Relaxed surfaces of ScTaC2 (Fd-3m)

Miller indices refer to the conventional cell with roughly a = 9.1 Å. A slab's termination, or an adsorbate's site, needn't be the most stable one. Unless it was free, the lattice is the bulk crystal's, which may come from another functional.

A (100) slab (16 C, 8 Sc and 8 Ta atoms), relaxed in r2SCAN:
32
Lattice="6.4196 0 0 0 6.4196 0 0 0 21.8069" pbc="T T F"
C 0.102 0 7.453
C 3.108 0 7.453
Sc 4.815 1.599 7.487
Sc 4.815 4.821 7.487
C 0.082 3.21 7.55
C 3.127 3.21 7.55
Ta 1.605 1.584 7.657
Ta 1.605 4.836 7.657
C 1.605 1.662 9.714
C 1.605 4.757 9.714
Sc 3.233 0 9.797
Sc 6.396 0 9.797
C 4.815 1.678 9.816
Ta 3.245 3.21 9.766
Ta 6.384 3.21 9.766
C 4.815 4.742 9.816
Sc 1.605 1.628 12.01
Ta 4.815 1.64 12.041
C 3.283 3.21 11.991
C 6.347 3.21 11.991
Sc 1.605 4.791 12.01
Ta 4.815 4.779 12.041
C 3.267 0 12.093
C 6.362 0 12.093
Ta 0.021 0 14.15
Ta 3.189 0 14.15
C 4.815 1.522 14.257
Sc 0.006 3.21 14.32
Sc 3.204 3.21 14.32
C 4.815 4.897 14.257
C 1.605 1.503 14.354
C 1.605 4.917 14.354

A (100) slab with H added as an adsorbate (16 C, 1 H, 8 Sc and 8 Ta atoms), relaxed in r2SCAN with the first 16 atoms held:
33
Lattice="6.4196 0 0 0 6.4196 0 0 0 21.8069" pbc="T T F"
C 0.102 0 6.203
C 3.108 0 6.203
Sc 4.815 1.599 6.237
Sc 4.815 4.821 6.237
C 0.082 3.21 6.3
C 3.127 3.21 6.3
Ta 1.605 1.584 6.407
Ta 1.605 4.836 6.407
Sc 3.233 0 8.547
Sc 6.396 0 8.547
C 1.605 1.662 8.464
Ta 3.245 3.21 8.516
Ta 6.384 3.21 8.516
C 1.605 4.757 8.464
C 4.815 1.678 8.566
C 4.815 4.742 8.566
Ta 4.815 1.65 10.748
Sc 1.605 1.629 10.759
C 3.285 3.214 10.757
C 6.344 3.214 10.757
Sc 1.605 4.779 10.775
Ta 4.815 4.777 10.783
C 3.263 0.002 10.858
C 6.366 0.002 10.858
Ta 3.23 0.047 12.89
Ta 6.399 0.047 12.89
C 4.814 1.523 13.034
C 4.814 4.907 13.016
C 1.605 1.505 13.095
Sc 3.225 3.201 13.052
Sc 6.404 3.201 13.052
C 1.604 4.893 13.202
H 1.606 4.463 14.24

A (100) slab with Cl added as an adsorbate (16 C, 1 Cl, 8 Sc and 8 Ta atoms), relaxed in r2SCAN with the first 16 atoms held:
33
Lattice="6.4196 0 0 0 6.4196 0 0 0 21.8069" pbc="T T F"
C 0.102 0 6.203
C 3.108 0 6.203
Sc 4.815 1.599 6.237
Sc 4.815 4.821 6.237
C 0.082 3.21 6.3
C 3.127 3.21 6.3
Ta 1.605 1.584 6.407
Ta 1.605 4.836 6.407
Sc 3.233 0 8.547
Sc 6.396 0 8.547
C 1.605 1.662 8.464
Ta 3.245 3.21 8.516
Ta 6.384 3.21 8.516
C 1.605 4.757 8.464
C 4.815 1.678 8.566
C 4.815 4.742 8.566
C 3.285 3.21 10.735
C 6.343 3.21 10.739
C 3.251 0 10.831
C 6.374 0 10.827
Sc 1.603 1.64 10.786
Ta 4.813 1.656 10.807
Sc 1.603 4.78 10.786
Ta 4.813 4.764 10.807
Ta 0.013 0 12.894
Ta 3.189 0 12.898
C 4.817 1.453 12.938
C 4.817 4.966 12.938
C 1.608 1.505 13.113
C 1.608 4.915 13.113
Sc 3.248 3.21 13.252
Sc 6.382 3.21 13.255
Cl 4.83 3.21 15.342
